Relaxed structures: La3Co2In4

One point defect at a time was put into La3Co2In4: La-on-Co antisite (6-fold site); In-on-Co antisite (9-fold site); La vacancy. The perfect cell has 27 atoms. Its lattice was held, and the atoms relaxed.

La3Co2In4 (P3), relaxed in PBEsol (our DFT code):
{"group": "P3", "cell": {"a": 7.855, "c": 3.88}, "sites": [["Co", "1a", 0, 0, 0.9999], ["Co", "1b", "1/3", "2/3", 0.5001], ["In", "1c", "2/3", "1/3", 0.5], ["In", "3d", 0.2407, 0.0055, 0.4999], ["La", "3d", 0.0404, 0.6123, 0.0001]]}

La3Co2In4 (P3), relaxed in SG4 (VASP):
{"group": "P3", "cell": {"a": 7.851, "c": 3.882}, "sites": [["Co", "1a", 0, 0, 0.9999], ["Co", "1b", "1/3", "2/3", 0.5002], ["In", "1c", "2/3", "1/3", 0.5], ["In", "3d", 0.241, 0.0054, 0.4999], ["La", "3d", 0.0398, 0.6122, 0.0001]]}

A neutral La-on-Co antisite (6-fold site) in La3Co2In4 (P3), 27-atom cell, relaxed in PBEsol (our DFT code):
{"group": "R3", "cell": {"a": 13.605, "c": 11.639}, "sites": [["Co", "3a", 0, 0, 0.3325], ["Co", "3a", 0, 0, 0.6753], ["Co", "9b", 0.0059, 0.3386, 0.1665], ["In", "9b", 0.0006, 0.6637, 0.8339], ["In", "9b", 0.0787, 0.919, 0.4995], ["In", "9b", 0.0848, 0.9117, 0.1936], ["In", "9b", 0.0873, 0.903, 0.8082], ["La", "3a", 0, 0, 0.9934], ["La", "9b", 0.1719, 0.3875, 0.0033], ["La", "9b", 0.1791, 0.4058, 0.6572], ["La", "9b", 0.1844, 0.4031, 0.3374]]}

A neutral La-on-Co antisite (6-fold site) in La3Co2In4 (P3), 27-atom cell, relaxed in r2SCAN (our DFT code):
{"group": "R3", "cell": {"a": 13.803, "c": 11.75}, "sites": [["Co", "3a", 0, 0, 0.3303], ["Co", "3a", 0, 0, 0.6768], ["Co", "9b", 0.0014, 0.3268, 0.5005], ["In", "9b", 0.0019, 0.6643, 0.8333], ["In", "9b", 0.078, 0.92, 0.4984], ["In", "9b", 0.0852, 0.9114, 0.1945], ["In", "9b", 0.0876, 0.9029, 0.8095], ["La", "3a", 0, 0, 0.9947], ["La", "9b", 0.1718, 0.3876, 0.0037], ["La", "9b", 0.1775, 0.4035, 0.6553], ["La", "9b", 0.1863, 0.4046, 0.3375]]}

A neutral In-on-Co antisite (9-fold site) in La3Co2In4 (P3), 27-atom cell, relaxed in PBEsol (our DFT code):
{"group": "R3", "cell": {"a": 13.605, "c": 11.639}, "sites": [["Co", "3a", 0, 0, 0.5028], ["Co", "3a", 0, 0, 0.8295], ["Co", "9b", 0.0006, 0.6651, 0.6668], ["In", "3a", 0, 0, 0.1683], ["In", "9b", 0.0079, 0.3391, 0.8334], ["In", "9b", 0.0732, 0.5826, 0.497], ["In", "9b", 0.0774, 0.5841, 0.167], ["In", "9b", 0.0784, 0.5874, 0.8362], ["La", "9b", 0.1776, 0.0612, 0.6668], ["La", "9b", 0.1872, 0.0674, 0.9842], ["La", "9b", 0.1902, 0.0669, 0.3484]]}

A neutral In-on-Co antisite (9-fold site) in La3Co2In4 (P3), 27-atom cell, relaxed in SG4 (VASP):
{"group": "R3", "cell": {"a": 13.599, "c": 11.645}, "sites": [["Co", "3a", 0, 0, 0.163], ["Co", "3a", 0, 0, 0.8357], ["Co", "9b", 0.0006, 0.6653, 0.0002], ["In", "3a", 0, 0, 0.5017], ["In", "9b", 0.0077, 0.3389, 0.1668], ["In", "9b", 0.0736, 0.5827, 0.8305], ["In", "9b", 0.0776, 0.584, 0.5003], ["In", "9b", 0.0784, 0.5873, 0.1695], ["La", "9b", 0.1779, 0.0614, 0.0001], ["La", "9b", 0.1875, 0.0675, 0.318], ["La", "9b", 0.1904, 0.067, 0.6813]]}

A neutral In-on-Co antisite (9-fold site) in La3Co2In4 (P3), 27-atom cell, relaxed in r2SCAN (our DFT code):
{"group": "R3", "cell": {"a": 13.803, "c": 11.75}, "sites": [["Co", "3a", 0, 0, 0.1621], ["Co", "3a", 0, 0, 0.837], ["Co", "9b", 0.0008, 0.665, 0.0002], ["In", "3a", 0, 0, 0.5019], ["In", "9b", 0.0083, 0.3393, 0.1667], ["In", "9b", 0.0722, 0.5829, 0.8301], ["In", "9b", 0.0769, 0.5851, 0.5004], ["In", "9b", 0.0777, 0.5882, 0.1698], ["La", "9b", 0.1774, 0.0608, 0.0001], ["La", "9b", 0.187, 0.0674, 0.317], ["La", "9b", 0.1902, 0.0667, 0.6821]]}

A neutral La vacancy in La3Co2In4 (P3), 27-atom cell, spin-polarized, relaxed in PBEsol (our DFT code):
26
Lattice="3.9273 -6.8023 -3.8797 -7.8546 0 -3.8797 3.9273 6.8023 -3.8797" pbc="T T T"
In 0.858 1.542 -9.859
In 0.895 -1.724 -9.717
Co -3.779 6.57 -7.881
Co -0.076 0.021 -7.829
La -1.451 2.823 -7.836
La -1.866 -2.594 -7.724
La 3.112 -0.38 -7.738
In 4.073 2.273 -6.253
In 6.021 -0.015 -6.013
Co 4.32 -2.202 -5.893
Co -3.893 -1.832 -5.753
In 0.895 1.557 -5.821
Co -0.192 4.305 -5.786
In -1.864 0.077 -5.742
In -3.938 2.263 -5.733
In 0.779 -1.583 -5.636
In 0.052 -4.483 -5.499
La 2.162 4.025 -3.957
La 3.312 -0.229 -3.943
La -2.021 -2.61 -3.837
La -4.67 -0.268 -3.844
La -1.401 2.934 -3.771
Co -0.028 0.124 -3.713
In 1.047 -1.737 -2.144
In -1.859 0.115 -1.808
In 0.875 1.72 -1.762
